Relaxed structures from a DFT study of C on Si's site next to Hf on Si's site in SiO2 (P3221)

They can include metastable forms, forms that only their symmetry keeps from distorting, and reference structures, such as a clean host or a free molecule. Many lattices were held, and may come from another functional. Learned potentials proposed many of the starting structures, and made any amorphous part.

A supercell with the defect (1 C, 1 Hf, 96 O and 46 Si atoms), relaxed in r2SCAN:
144
Lattice="-12.2981 4.2602 0 -2.4596 -12.7805 0 7.3788 4.2602 10.8321" pbc="T T T"
Si -3.631 -6.25 0.008
Si -6.068 -2.013 0.005
C -13.626 -6.096 0.115
Si -8.478 2.201 0.092
O -12.254 -6.028 0.439
O -4.535 -10.236 0.558
O -9.535 -1.75 0.613
O -4.595 -1.785 0.625
O -11.922 2.438 0.593
O -2.212 -5.987 0.725
O -6.98 2.374 0.655
O -7.24 -6.039 0.754
O -9.803 -6.685 1.024
O -4.713 -6.755 1.096
O -2.114 -2.535 1.143
O -7.076 -2.515 1.168
O -12.018 -2.431 1.173
O -4.501 1.701 1.17
O -2.008 -10.725 1.275
O -9.469 1.656 1.254
Si -11.256 -6.444 1.681
Si -3.561 -10.65 1.774
Si -6.131 -6.517 1.824
Si -8.549 -2.274 1.782
Si -3.568 -2.243 1.789
Si -10.955 1.945 1.812
Si -5.971 1.883 1.813
Si -1.172 -6.493 1.851
O -11.673 -7.811 2.422
O -9.112 -3.654 2.398
O -11.521 0.574 2.439
O -1.569 0.712 2.391
O -6.59 -7.908 2.501
O -1.675 -7.873 2.506
O -4.111 -3.585 2.496
O -6.514 0.506 2.459
O -11.144 -5.269 2.798
O -3.453 -1.062 2.884
O -3.636 -9.56 2.963
O -5.991 -5.371 2.955
O -1.096 -5.399 3.04
O -8.487 -1.163 2.955
O 1.37 -1.182 2.969
O -5.938 3.001 2.972
Si -10.106 -4.26 3.522
Si -2.525 0.081 3.542
Si -7.551 -8.574 3.614
Si -2.647 -8.48 3.641
Si -0.138 -4.255 3.643
Si -5.077 -4.226 3.623
Si -7.548 -0.019 3.593
Si -10.025 4.252 3.621
O -8.607 -7.489 4.171
O -8.471 1.167 4.175
O -3.482 1.197 4.212
O -3.571 -7.336 4.297
O -10.93 -3.081 4.253
O -6.04 -3.093 4.261
O -1.051 -3.075 4.25
O 1.318 1.081 4.33
O -9.204 -4.992 4.645
O -1.585 -0.543 4.699
O -9.014 3.639 4.737
O -1.731 -9.165 4.781
O -4.161 -4.837 4.805
O 0.815 -4.846 4.811
O -6.699 -0.611 4.832
O -4.191 3.647 4.832
Si -8.63 -6.342 5.306
Si 1.322 -6.245 5.441
Si -6.078 -1.97 5.424
Si -1.104 -1.92 5.378
Si -8.53 2.236 5.391
Si -3.618 2.261 5.427
Si 1.274 2.251 5.441
Si -3.656 -6.22 5.462
O -7.129 -6.133 5.865
O 0.344 -1.708 6.047
O -4.59 -1.649 5.954
O 2.746 2.518 6.049
O -2.196 -6 6.109
O -9.514 -1.774 6.108
O -7.083 2.361 6.097
O -2.166 2.55 6.069
O 2.749 -2.53 6.542
O -2.123 -2.374 6.541
O -7.102 5.982 6.544
O -4.684 -6.714 6.61
O 0.291 -6.746 6.583
O -4.608 1.681 6.574
O 0.296 1.786 6.638
O -7.008 -2.493 6.654
Si -6.218 -6.615 7.116
Si -3.604 -2.169 7.13
Si -1.167 -6.522 7.24
Si 1.307 -2.271 7.215
Si -1.178 2.034 7.239
Si 3.751 1.992 7.204
Si -8.495 -2.264 7.268
Si -6.062 1.878 7.259
O -4.172 -3.549 7.719
O -4.23 4.737 7.711
O -1.726 0.648 7.839
O 3.212 0.613 7.838
O -1.682 -7.915 7.872
O -8.993 -3.679 7.861
O 0.748 -3.644 7.854
O -6.497 0.494 7.984
O -6.365 -5.542 8.313
O -3.588 -1.101 8.346
O -1.098 -5.417 8.416
O 1.389 -1.179 8.404
O -6.032 3.01 8.419
O -1.119 3.133 8.42
O 3.864 3.1 8.376
O 3.872 -5.44 8.467
Si 2.356 -8.549 9.02
Si -0.166 -4.261 9.041
Si -2.652 0.029 9.006
Si 2.304 -0.005 9.022
Si -5.096 4.201 8.971
Si -0.157 4.263 9.048
Hf -5.333 -4.141 9.138
Si -7.481 -0.064 9.154
O 1.432 -7.383 9.643
O -6.006 5.367 9.62
O -1.107 -3.127 9.69
O 3.892 -3.113 9.686
O -3.593 1.148 9.682
O 1.361 1.132 9.668
O -1.084 5.414 9.691
O -6.449 -2.76 9.968
O -1.678 -0.591 10.133
O -4.116 3.665 10.143
O 0.78 -4.889 10.195
O 3.261 -0.602 10.178
O 0.786 3.636 10.204
O 5.747 3.608 10.187
O -4.117 -4.903 10.416
O -6.661 -0.583 10.488
Si 1.363 -6.263 10.806
Si -1.264 -1.986 10.825
Si 6.27 2.209 10.803
Si -3.63 2.288 10.827
